Relaxed structures: amorphous SiO2/HfO2 with an oxide layer of 75% Ti and 25% Ba

Each slab has the added oxide between SiO2 below and HfO2 above. Learned potentials melted, quenched and relaxed it. DFT then relaxed only its middle, for up to 12 steps.

A slab (Ba2Hf24O110Si24Ti6), relaxed in r2SCAN:
166
Lattice="10.5 0 0 0 10.5 0 0 0 29" pbc="T T F"
O 8.244 7.063 5.045
O 8.393 4.509 5.055
O 7.973 9.884 5.13
O 0.347 5.81 5.266
O 7.394 2.097 5.397
O 5.726 4.216 5.53
O 3.001 4.612 5.559
Si 9.213 5.822 5.581
O 9.852 1.128 5.733
Si 7.237 3.66 5.834
Si 8.248 0.815 5.906
Si 8.273 8.459 5.886
O 0.649 3.451 5.977
Si 1.443 4.853 6.069
O 4.195 2.248 6.166
Si 4.308 3.884 6.253
O 9.821 8.393 6.323
Si 0.405 1.994 6.613
O 1.873 1.411 6.864
O 1.326 9.439 7.133
O 9.158 5.789 7.208
Si 3.43 1.327 7.254
O 7.431 8.527 7.302
O 7.485 3.846 7.447
O 3.8 10.243 7.358
O 7.784 0.582 7.46
O 1.698 5.361 7.6
Si 0.031 8.687 7.726
O 4.382 4.26 7.857
O 3.086 7.684 7.92
O 10.147 2.132 8.009
Si 2.68 9.255 7.981
Si 8.338 4.94 8.304
Si 7.905 9.722 8.34
Si 1.965 6.646 8.539
O 0.535 7.417 8.596
O 3.798 1.893 8.726
O 9.495 9.501 8.67
O 7.269 5.777 9.133
Si 4.307 3.331 9.211
O 9.463 4.32 9.247
Si 9.63 2.726 9.426
O 2.553 9.798 9.529
O 6.994 9.451 9.631
O 5.798 3.045 9.69
O 8.183 2.123 9.825
O 2.658 6.345 9.97
O 3.339 3.631 10.489
O 4.837 8.076 10.492
Si 6.733 5.664 10.649
Si 6.991 2.783 10.696
O 5.117 5.556 10.658
O 10.463 2.632 10.803
Si 6.387 8.513 10.826
Si 3.977 6.707 10.871
Si 2.949 10.387 10.998
O 7.162 7.125 11.231
O 4.521 0.243 11.335
O 2.263 1.332 11.268
O 7.3 4.277 11.329
Si 2.813 2.773 11.768
O 6.672 1.731 11.863
O 2.362 9.288 12.027
O 6.59 9.477 12.1
Si 10.495 3.459 12.203
Si 5.829 0.395 12.287
O 9.885 4.945 12.275
O 3.474 6.758 12.39
O 1.6 3.568 12.518
O 3.914 2.624 12.966
Ti 2.548 8.054 13.332
O 9.903 2.664 13.506
O 0.851 7.249 13.524
Hf 9.684 6.225 13.784
O 5.808 0.614 13.879
O 7.76 6.494 14.029
O 4.194 8.901 14.026
Ti 3.611 2.434 14.78
O 1.664 9.212 14.847
O 1.894 1.508 14.931
Ba 7.421 2.418 14.972
Hf 0.592 3.05 15.114
O 5.421 6.346 15.103
Ti 5.247 9.733 15.093
O 2.642 6.773 15.172
O 8.537 0.228 15.315
O 2.428 3.922 15.338
O 9.99 4.932 15.302
Si 6.852 7.018 15.265
O 6.806 8.661 15.304
O 4.164 0.915 15.647
O 9.734 7.662 15.559
O 4.934 3.485 15.672
Hf 3.915 5.334 15.791
Ti 1.194 7.669 15.775
Hf 2.476 10.415 16.207
Ti 8.739 9.389 16.297
O 7.496 6.65 16.719
O 4.296 9.314 16.691
O 10.366 2.396 16.756
O 10.354 9.918 17.109
Hf 9.364 5.975 17.161
O 0.805 6.534 17.309
O 2.11 8.588 17.339
O 6.333 1.757 17.386
O 4.055 5.052 17.665
O 2.019 0.871 17.898
O 7.62 9.665 17.864
Hf 5.327 3.381 18.039
Hf 10.461 1.107 18.351
O 6.861 4.609 18.417
O 9.566 4.54 18.497
O 9.241 7.517 18.501
Ti 4.002 8.893 18.499
O 5.288 7.686 18.744
Hf 0.733 8.172 18.816
Ba 1.859 4.42 18.902
O 4.73 0.027 19.034
O 8.638 1.798 19.04
O 3.752 2.611 19.031
Hf 6.806 0.685 19.083
Hf 7.256 7.944 19.111
Hf 8.137 3.708 19.625
O 10.468 9.944 19.61
O 2.54 9.377 19.689
Hf 2.957 0.976 19.756
O 6.246 2.58 19.847
O 1.468 6.703 19.918
O 1.082 2.051 19.954
O 6.81 9.437 20.318
O 7.529 6.872 20.822
O 9.956 7.929 21.211
O 9.414 3.878 21.283
O 4.315 4.345 21.479
O 4.332 0.966 21.638
O 6.946 0.963 21.588
O 9.653 1.068 21.616
O 6.843 4.41 21.597
O 4.382 7.815 21.603
Hf 0.24 9.875 21.553
O 1.561 4.438 21.821
Hf 0.891 6.434 21.804
Hf 5.822 2.692 21.974
Hf 5.928 6.225 22.004
O 1.633 0.779 22.146
Hf 0.49 2.636 22.081
Hf 5.729 9.904 22.317
O 1.654 8.383 22.351
Hf 8.504 7.646 22.676
O 6.528 8.173 22.806
Hf 8.415 4.338 23
O 9.807 6.071 23.012
Hf 3.109 4.441 23.124
O 9.243 9.546 23.115
Hf 8.283 1.025 23.152
Hf 3.208 1.161 23.285
Hf 3.349 7.787 23.261
O 4.455 2.762 23.515
O 7.176 2.777 23.482
O 7.377 6.012 23.502
O 4.534 6.053 23.523
O 9.651 2.695 23.634
O 2.079 6.196 23.565
O 1.978 2.771 23.686
O 3.91 9.742 23.709
O 6.666 0.082 23.892

A slab (Ba2Hf24O110Si24Ti6), relaxed in r2SCAN:
166
Lattice="10.5 0 0 0 10.5 0 0 0 29" pbc="T T F"
O 4.413 2.258 5.206
O 3.94 5.146 5.256
O 2.058 3.404 5.395
O 4.41 7.723 5.51
O 5.436 10.142 5.597
O 2.868 0.084 5.666
Si 3.628 3.621 5.74
O 1.858 6.798 5.665
O 9.622 7.086 5.714
O 0.536 1.276 5.903
O 7.02 7.79 5.872
Si 4.308 0.776 5.954
Si 3.434 6.524 5.992
O 0.703 9.109 6.084
O 10.113 3.799 6.235
Si 5.616 8.594 6.161
Si 0.883 2.815 6.324
O 7.891 5.193 6.344
Si 0.564 7.515 6.342
Si 1.424 10.497 6.403
Si 8.194 6.815 6.465
Si 8.693 3.921 7.009
O 8.135 2.381 7.056
O 3.928 3.719 7.329
O 4.317 1.161 7.546
O 3.536 6.479 7.602
O 1.507 2.741 7.84
O 5.439 8.671 7.778
O 0.491 7.145 7.938
O 1.609 0.13 8.025
O 8.406 7.182 8.046
O 6.822 0.281 8.074
Si 7.302 1.797 8.34
Si 4.563 2.6 8.283
O 6.127 2.892 8.381
O 8.848 4.271 8.569
Si 1.221 1.483 8.827
Si 6.03 9.64 8.928
Si 9.74 7.282 8.984
O 10.136 1.555 9.112
Si 3.79 6.385 9.168
O 5.389 6.09 9.345
O 6.874 8.422 9.738
O 9.779 8.743 9.728
O 4.017 2.793 9.764
O 7.766 1.763 9.885
O 2.734 5.412 9.927
O 9.966 6.058 10.025
Si 8.891 4.833 10.09
O 3.631 7.749 10.09
O 5.078 10.273 10.07
O 1.872 1.578 10.287
Si 6.48 6.902 10.26
Si 9.264 1.878 10.432
O 7.574 5.706 10.533
O 9.353 3.468 10.935
Si 3.127 2.308 11.014
Si 10.07 9.482 11.152
O 9.52 0.553 11.39
O 1.188 9.541 11.353
Si 4.158 7.612 11.627
Ti 2.262 5.272 11.711
O 5.736 7.305 11.673
Si 4.942 10.488 11.698
O 4.006 1.271 11.86
O 2.622 3.49 11.977
O 3.735 9.147 12.218
O 9.412 8.568 12.314
O 0.815 5.95 12.404
O 3.447 6.472 12.497
O 6.201 10.355 12.577
Si 2.032 9.416 12.732
Ti 10.107 7.169 13.346
O 9.008 5.726 13.392
O 2.155 0.301 13.482
O 1.448 8.214 13.598
Ba 8.079 0.229 14.255
O 8.986 2.835 14.643
O 4.004 1.831 14.769
Si 2.638 0.964 14.918
Ti 8.628 4.663 14.857
O 9.471 7.837 14.978
O 1.479 2.112 15.112
O 7.372 5.888 15.611
Ti 4.308 3.355 15.805
Ba 2.765 7.396 15.754
Ti 10.432 2.505 15.926
O 3.176 4.772 15.921
O 10.009 4.798 15.937
O 6.847 8.909 15.929
O 6.024 3.792 16.047
O 2.805 10.249 15.955
Ti 8.074 7.556 16.138
O 9.91 0.854 16.256
O 3.97 2.936 17.528
O 0.919 3.335 17.567
O 4.541 8.502 17.613
O 8.621 8.586 17.626
O 8.362 3.522 17.665
Hf 6.636 4.794 17.746
O 1.223 8.72 17.672
O 8.288 6.16 17.804
Hf 6.389 9.816 17.818
O 4.811 0.55 17.863
O 8.013 0.586 17.911
O 4.729 5.719 17.897
O 1.255 5.972 17.86
O 1.287 0.715 18.046
Hf 2.888 4.69 18.081
Hf 2.97 9.992 18.087
Hf 10.051 10.098 18.083
Hf 9.975 4.769 18.152
O 6.296 3.314 19.092
Hf 4.679 2.021 19.32
Hf 8.098 2.116 19.27
Hf 4.72 7.277 19.288
Hf 1.236 7.466 19.339
O 6.514 8.55 19.327
Hf 1.152 2.195 19.382
Hf 8.305 7.459 19.412
O 2.822 3.359 19.606
O 9.928 3.356 19.625
O 2.971 8.552 19.575
O 10.03 8.647 19.644
O 9.872 0.833 19.726
O 6.542 6.054 19.729
O 3.032 0.776 19.786
O 6.411 0.873 19.841
O 2.983 6.042 19.751
O 9.959 6.079 19.779
O 4.705 1.955 21.449
O 8.205 1.954 21.449
O 1.203 1.957 21.451
O 1.204 7.207 21.459
O 4.703 7.205 21.454
O 8.209 7.204 21.457
O 4.705 4.681 21.65
O 8.207 4.679 21.649
O 1.206 9.93 21.648
O 4.707 9.929 21.646
O 8.21 9.928 21.649
O 1.206 4.681 21.651
Hf 2.956 0.544 21.934
Hf 6.459 0.542 21.933
Hf 9.957 0.544 21.936
Hf 2.955 5.796 21.942
Hf 6.457 5.793 21.94
Hf 9.956 5.795 21.943
Hf 1.205 3.208 23.037
Hf 4.705 3.205 23.035
Hf 8.206 3.205 23.035
Hf 1.206 8.46 23.041
Hf 4.707 8.458 23.038
Hf 8.208 8.457 23.04
O 2.958 1.913 23.405
O 6.456 1.913 23.403
O 9.953 1.912 23.408
O 2.962 7.164 23.414
O 6.454 7.165 23.408
O 9.954 7.162 23.417
O 2.955 4.354 23.465
O 6.456 4.354 23.463
O 9.956 4.353 23.465
O 2.955 9.606 23.461
O 6.458 9.606 23.46
O 9.958 9.604 23.464

A slab (Ba2Hf24O110Si24Ti6), relaxed in r2SCAN:
166
Lattice="10.5 0 0 0 10.5 0 0 0 29" pbc="T T F"
O 0.461 9.756 5.101
O 0.655 1.933 5.207
O 9.621 7.134 5.297
O 3.019 0.403 5.534
O 9.746 4.379 5.601
Si 1.363 0.512 5.711
Si 9.87 8.713 5.795
O 8.379 9.39 5.785
Si 10.28 2.947 6.192
Si 9.252 5.818 6.244
O 5.738 10.232 6.214
O 7.651 5.815 6.65
Si 4.124 10.233 6.592
O 8.962 2.128 6.73
O 4.944 6.432 6.728
O 3.642 8.702 6.652
Si 7.14 9.61 6.842
O 2.16 6.698 7.191
O 0.056 8.493 7.248
O 1.25 0.537 7.327
Si 6.43 6.566 7.442
Si 3.674 7.267 7.363
O 0.745 3.134 7.507
O 6.796 8.162 7.505
O 10.139 5.967 7.601
Si 0.728 7.141 7.843
O 7.773 0.113 7.955
O 4.055 0.388 8.085
Si 8.644 1.46 8.181
Si 0.999 1.764 8.364
O 10.052 1.365 9.001
O 6.143 5.999 8.964
O 3.961 7.389 8.958
O 7.655 2.345 9.114
O 2.265 1.883 9.346
Si 3.199 0.536 9.44
O 0.928 7.294 9.428
O 2.128 9.889 9.918
Si 5.042 6.659 9.958
O 4.294 0.639 10.617
Si 7.7 2.835 10.645
O 8.389 4.304 10.606
O 4.312 5.483 10.748
Si 0.856 6.919 10.985
O 5.677 7.665 11.095
O 6.141 2.975 11.175
O 9.856 6.407 11.331
O 10.458 0.063 11.419
O 1.932 5.8 11.431
Si 1.374 9.836 11.386
O 8.562 1.91 11.647
Si 9.123 5.058 11.825
O 1.217 8.274 11.825
Si 3.393 5.537 12.129
Si 3.994 0.311 12.172
O 2.406 0.119 12.395
Si 9.332 0.674 12.444
Si 5.237 3.051 12.497
O 10.249 4.065 12.464
Si 5.219 7.939 12.649
O 3.953 4.044 12.655
O 4.733 9.497 12.704
O 7.933 5.326 12.917
O 4.043 6.829 12.921
O 4.633 1.591 12.96
O 8.259 10.2 13.014
O 10.288 1.278 13.691
O 6.244 3.404 13.739
O 2.187 5.338 13.916
O 6.242 7.937 13.907
Ti 0.54 4.471 14.033
Si 7.246 4.635 14.196
O 10.277 5.973 14.369
Ba 6.658 0.546 14.679
Ti 1.351 7.034 14.872
O 6.306 5.617 15.025
O 2.745 8.295 15.036
O 8.31 3.98 15.205
Si 10.484 1.508 15.266
O 0.065 8.36 15.295
O 0.314 3.151 15.455
Ba 4.057 4.223 15.659
Ti 6.609 7.415 15.662
O 7.706 9.009 15.91
O 1.101 0.774 16.146
O 9.02 1.432 16.063
O 4.925 9.834 16.3
O 1.569 6.172 16.386
O 5.193 2.123 16.496
O 8.273 6.738 16.457
O 4.93 7.113 16.533
Ti 9.303 8.394 16.501
Ti 3.674 8.616 16.513
Ti 9.043 3.33 16.713
Hf 4.709 0.886 17.834
O 7.674 2.794 17.832
O 9.788 9.846 17.84
O 2.952 10.042 17.808
O 9.768 4.681 17.852
O 2.953 2.175 18.087
O 10.139 7.337 18.139
Hf 1.393 0.914 18.162
O 10.209 2.147 18.182
O 3.278 5.014 18.15
O 6.547 5.097 18.15
O 3.098 7.569 18.198
O 6.634 0.169 18.252
Hf 8.462 0.874 18.42
Hf 1.476 6.197 18.384
O 6.669 7.651 18.39
Hf 8.282 6.173 18.509
Hf 4.927 6.269 18.61
Hf 3.183 3.513 19.623
Hf 6.649 3.583 19.61
Hf 10.117 3.515 19.704
O 1.3 4.683 19.683
Hf 10.073 8.755 19.68
Hf 3.027 8.937 19.718
Hf 6.523 9.101 19.728
O 1.247 10.003 19.703
O 4.707 10.015 19.737
O 4.992 2.227 19.756
O 4.916 4.738 20.015
O 8.384 4.697 19.967
O 8.407 9.967 19.956
O 8.379 2.116 20.13
O 1.392 2.192 20.122
O 1.373 7.438 20.1
O 8.511 7.387 20.154
O 4.806 7.517 20.176
O 3.128 3.327 21.78
O 6.63 3.328 21.781
O 10.131 3.326 21.783
O 3.131 8.577 21.778
O 6.633 8.579 21.777
O 10.133 8.578 21.776
O 3.13 0.8 21.973
O 6.632 0.802 21.975
O 10.13 0.799 21.977
O 6.628 6.05 21.975
O 3.131 6.05 21.976
O 10.127 6.05 21.977
Hf 1.38 1.914 22.265
Hf 4.881 1.915 22.262
Hf 8.382 1.915 22.266
Hf 1.379 7.164 22.261
Hf 4.88 7.166 22.262
Hf 8.378 7.164 22.263
Hf 3.129 4.578 23.365
Hf 6.627 4.578 23.365
Hf 10.129 4.578 23.367
Hf 3.13 9.828 23.363
Hf 6.631 9.829 23.363
Hf 10.13 9.826 23.364
O 1.38 3.282 23.737
O 4.879 3.282 23.735
O 8.381 3.283 23.738
O 1.379 8.532 23.732
O 4.882 8.534 23.733
O 8.38 8.533 23.734
O 1.381 0.473 23.79
O 4.879 0.474 23.787
O 8.379 0.475 23.792
O 1.379 5.724 23.788
O 4.879 5.724 23.789
O 8.376 5.724 23.791

A slab (Ba2Hf24O110Si24Ti6), relaxed in r2SCAN:
166
Lattice="10.5 0 0 0 10.5 0 0 0 29" pbc="T T F"
O 3.448 8.718 5.08
O 0.634 7.739 5.234
O 6.03 9.548 5.209
O 8.596 8.468 5.568
O 4.009 0.845 5.676
O 7.993 0.663 5.841
Si 2.166 7.961 5.805
Si 4.506 9.771 5.791
O 9.42 3.087 5.959
O 2.666 6.396 6.032
Si 7.485 9.611 5.982
O 3.148 3.468 6.143
O 9.349 5.873 6.051
Si 9.773 7.464 6.124
O 10.472 0.589 6.225
Si 9.185 1.55 6.519
Si 3.411 1.947 6.738
Si 2.521 4.906 6.739
Si 9.834 4.478 6.764
O 0.948 4.583 6.913
O 1.863 9.152 6.92
Si 1.078 0.036 7.281
O 2.069 1.305 7.396
O 4.611 9.432 7.388
O 7.209 9.273 7.545
O 10.144 7.732 7.7
O 4.399 2.02 8.036
O 8.902 1.745 8.119
O 3.348 5.159 8.097
O 9.188 4.302 8.253
Si 5.838 8.989 8.343
O 0.243 10.16 8.621
O 5.655 7.423 8.731
Si 10.027 8.766 8.999
Si 9.186 2.977 9.155
O 8.583 9.339 9.344
Si 3.099 5.594 9.603
Si 4.184 1.894 9.661
O 0.152 2.763 9.806
O 2.783 7.186 9.806
O 6.105 9.655 9.805
O 2.829 2.651 10.074
O 8.02 3.284 10.22
O 1.775 4.875 10.187
O 4.63 5.4 10.195
Si 5.579 6.734 10.227
O 3.92 0.412 10.279
O 5.499 2.463 10.421
Si 7.579 9.888 10.445
O 10.458 8.205 10.47
Si 1.459 3.337 10.566
O 7.657 0.921 10.819
O 7.1 6.563 10.75
Si 6.985 2.356 11.048
Si 3.072 7.586 11.364
O 4.763 7.608 11.396
O 2.669 9.106 11.693
O 8.128 9.127 11.767
Si 3.72 10.364 11.79
Si 9.675 8.531 11.892
O 1.178 3.155 12.131
Si 7.787 6.436 12.233
O 2.411 6.507 12.324
O 8.094 4.908 12.49
O 9.271 7.086 12.51
O 6.996 2.646 12.644
O 5.057 9.957 12.598
O 2.841 0.85 12.734
O 0.041 9.53 12.809
O 6.741 6.999 13.316
Si 7.96 3.666 13.487
Ti 5.466 8.351 13.524
Ti 1.383 0.034 13.627
Si 0.574 3.142 13.635
O 9.469 3.1 13.627
O 4.173 4.543 13.608
Ti 3.065 5.74 13.924
O 3.981 7.575 14.134
O 0.984 1.712 14.333
O 1.353 4.38 14.388
Ba 3.754 2.34 14.942
O 7.374 4.148 14.906
O 6.42 9.057 14.908
O 2.079 9.671 14.958
O 6.355 1.732 15.522
O 0.485 7.209 15.659
O 2.768 5.998 15.817
Ba 8.165 6.892 15.816
Ti 0.812 5.518 16.026
Hf 2.578 8.022 16.114
O 9.727 4.694 16.201
Ti 6.686 3.245 16.413
Hf 6.327 10.383 16.352
O 5.135 4.162 16.585
O 4.435 8.261 16.712
O 4.453 0.572 16.784
O 8.256 0.201 16.912
O 7.974 3.103 17.774
O 0.915 5.479 17.911
Ti 9.508 0.848 18.098
O 2.219 8.009 18.101
O 0.183 10.05 18.134
O 8.577 6.129 18.162
O 0.036 2.5 18.262
Hf 9.579 4.434 18.305
O 5.908 6.293 18.3
O 6.043 9.676 18.291
O 5.591 2.54 18.415
Hf 4.665 4.551 18.566
Hf 4.465 0.755 18.746
Hf 4.503 7.899 18.651
O 2.535 1.095 18.92
O 2.966 3.678 19.005
O 3.576 6.202 19.361
O 8.314 0.897 19.568
Hf 1.625 6.245 19.641
O 3.652 9.509 19.569
Hf 1.589 9.712 19.611
Hf 1.46 2.607 19.747
Hf 7.114 2.69 19.788
Hf 7.348 6.298 19.762
O 8.364 8.05 19.877
Hf 7.264 9.605 19.935
O 8.32 4.347 19.982
O 5.784 4.372 20.242
O 0.533 4.497 20.192
O 5.82 0.913 20.343
O 0.768 7.924 20.282
O 5.844 7.961 20.302
O 0.537 0.853 20.377
O 1.755 2.68 21.936
O 7.005 2.67 21.937
O 1.757 6.168 21.931
O 7.006 6.172 21.934
O 1.757 9.671 21.935
O 7.007 9.666 21.936
O 4.479 2.67 22.13
O 9.727 2.675 22.127
O 4.481 6.169 22.127
O 9.73 6.172 22.124
O 4.481 9.669 22.127
O 9.732 9.675 22.13
Hf 0.345 0.925 22.42
Hf 5.596 0.919 22.421
Hf 0.348 4.423 22.417
Hf 5.596 4.421 22.42
Hf 0.348 7.921 22.415
Hf 5.599 7.919 22.42
Hf 3.011 2.671 23.518
Hf 8.261 2.672 23.52
Hf 3.012 6.169 23.516
Hf 8.264 6.17 23.517
Hf 3.012 9.668 23.518
Hf 8.262 9.67 23.519
O 1.718 0.927 23.889
O 4.159 0.918 23.943
O 6.968 0.92 23.89
O 9.409 0.923 23.945
O 1.72 4.427 23.893
O 4.161 4.42 23.944
O 6.971 4.424 23.89
O 9.412 4.422 23.943
O 1.72 7.92 23.887
O 4.161 7.919 23.944
O 6.971 7.921 23.894
O 9.412 7.92 23.94

A slab (Ba2Hf24O110Si24Ti6), relaxed in r2SCAN:
166
Lattice="10.5 0 0 0 10.5 0 0 0 29" pbc="T T F"
O 6.463 9.793 5.21
O 0.962 0.732 5.263
O 8.982 10.395 5.271
O 8.366 7.775 5.448
O 3.79 0.089 5.492
O 9.45 2.54 5.512
O 7.145 3.904 5.591
O 9.337 5.275 5.821
Si 7.912 9.303 5.789
Si 9.97 1.032 5.871
O 4.889 5.607 5.894
O 4.597 8.189 5.938
Si 5.062 9.721 6.048
Si 2.286 0.317 6.128
O 4.737 3.018 6.134
Si 8.681 3.822 6.159
Si 5.747 4.28 6.325
Si 9.066 6.73 6.503
Si 4.341 6.861 6.799
O 0.046 7.358 6.833
O 1.889 9.407 6.839
O 2.49 1.681 7.001
O 2.732 6.909 7.144
Si 3.699 2.698 7.324
Si 1.471 7.931 7.396
O 7.829 9.237 7.423
O 9.979 0.842 7.487
O 5.452 10.163 7.587
O 8.748 3.639 7.779
O 8.011 6.479 7.762
O 3.157 4.156 7.864
O 6.177 4.528 7.876
O 5.326 6.929 8.108
O 4.516 2.015 8.543
O 0.675 4.201 8.503
Si 6.609 5.971 8.483
Si 6.807 9.943 8.477
O 1.15 8.154 8.918
Si 9.486 0.694 9.03
O 7.856 0.552 9.097
Si 9.757 3.635 9.05
Si 2.152 4.389 9.118
O 9.903 2.124 9.688
O 2.222 5.811 9.845
O 6.206 9.147 9.751
O 10.293 10.085 9.96
Si 4.123 2.562 10.069
O 2.557 3.126 10.085
O 6.842 5.952 10.053
Si 1.183 9.186 10.137
O 2.424 10.243 10.166
O 9.304 4.472 10.339
O 4.085 7.524 10.392
O 4.992 3.737 10.779
Si 5.303 8.477 10.927
Si 2.698 6.901 10.973
O 4.232 1.364 11.099
O 1.551 8.079 11.295
Si 3.326 0.084 11.521
Si 6.986 6.283 11.641
O 4.494 9.522 11.845
O 6.376 7.746 11.888
Si 9.326 4.752 11.953
O 8.543 6.156 12.091
O 2.938 6.107 12.341
Si 5.364 3.825 12.397
Ba 0.383 1.84 12.522
O 0.356 4.736 12.466
O 6.194 5.203 12.516
O 6.308 2.546 12.742
O 2.396 0.363 12.755
O 8.656 3.533 12.768
O 8.573 1.029 13.357
Si 7.727 2.404 13.482
O 4.187 3.898 13.487
Ti 1.624 5.646 13.535
O 0.978 7.174 14.102
O 6.973 7.839 14.62
O 3.616 8.171 14.775
O 2.317 4.888 15.017
O 10.428 1.722 15.103
O 7.653 2.48 15.068
Ba 3.237 0.715 15.154
Ti 8.85 1.085 15.373
Ti 4.108 4.454 15.356
Ti 1.95 7.95 15.486
Ti 5.375 7.978 15.464
O 5.068 6.004 15.763
O 9.038 9.666 15.788
O 4.665 2.839 15.885
O 9.447 6.488 15.87
Ti 8.353 7.873 15.885
O 1.279 9.523 15.93
O 5.363 9.721 15.937
O 1.697 7.185 17.125
O 6.864 7.701 17.181
O 9.131 1.155 17.438
O 3.866 4.563 17.549
Hf 10.439 9.93 17.53
O 6.425 1.036 17.637
O 1.169 1.113 17.588
O 1.177 4.392 17.557
O 6.414 4.405 17.647
O 9.189 4.368 17.649
O 4.276 7.959 17.63
O 3.896 0.912 17.686
Hf 10.435 6.056 17.733
O 9.487 8.044 17.748
Hf 5.256 2.712 17.911
Hf 5.305 6.099 17.913
Hf 5.238 9.856 17.947
Hf 0.031 2.768 17.985
O 1.489 9.493 18.881
Hf 2.657 7.833 19.033
Hf 2.516 0.9 19.136
Hf 7.852 0.984 19.116
Hf 7.831 4.444 19.122
Hf 2.544 4.475 19.119
Hf 7.978 7.942 19.12
O 6.769 9.602 19.246
O 6.75 6.282 19.344
O 6.736 2.71 19.439
O 1.426 6.225 19.363
O 1.449 2.724 19.458
O 3.976 2.74 19.523
O 4.005 6.164 19.549
O 9.259 6.181 19.503
O 9.297 9.881 19.467
O 9.258 2.654 19.581
O 3.933 9.694 19.588
O 2.851 0.958 21.229
O 8.104 0.963 21.214
O 2.852 4.447 21.235
O 8.104 4.459 21.215
O 2.854 7.945 21.228
O 8.106 7.957 21.212
O 0.129 0.96 21.424
O 5.374 0.959 21.412
O 0.129 4.458 21.427
O 5.376 4.457 21.418
O 0.132 7.96 21.419
O 5.378 7.956 21.408
Hf 4.256 2.707 21.714
Hf 9.513 2.71 21.706
Hf 4.259 6.205 21.713
Hf 9.515 6.21 21.702
Hf 4.261 9.706 21.706
Hf 9.516 9.709 21.703
Hf 1.596 0.955 22.815
Hf 6.845 0.96 22.797
Hf 1.594 4.454 22.819
Hf 6.848 4.46 22.799
Hf 1.596 7.955 22.813
Hf 6.847 7.959 22.794
O 0.444 2.707 23.243
O 2.888 2.7 23.192
O 5.696 2.709 23.234
O 8.135 2.713 23.172
O 0.444 6.21 23.239
O 2.887 6.204 23.188
O 5.697 6.213 23.234
O 8.136 6.213 23.166
O 0.445 9.707 23.241
O 2.888 9.701 23.176
O 5.696 9.709 23.227
O 8.135 9.71 23.164
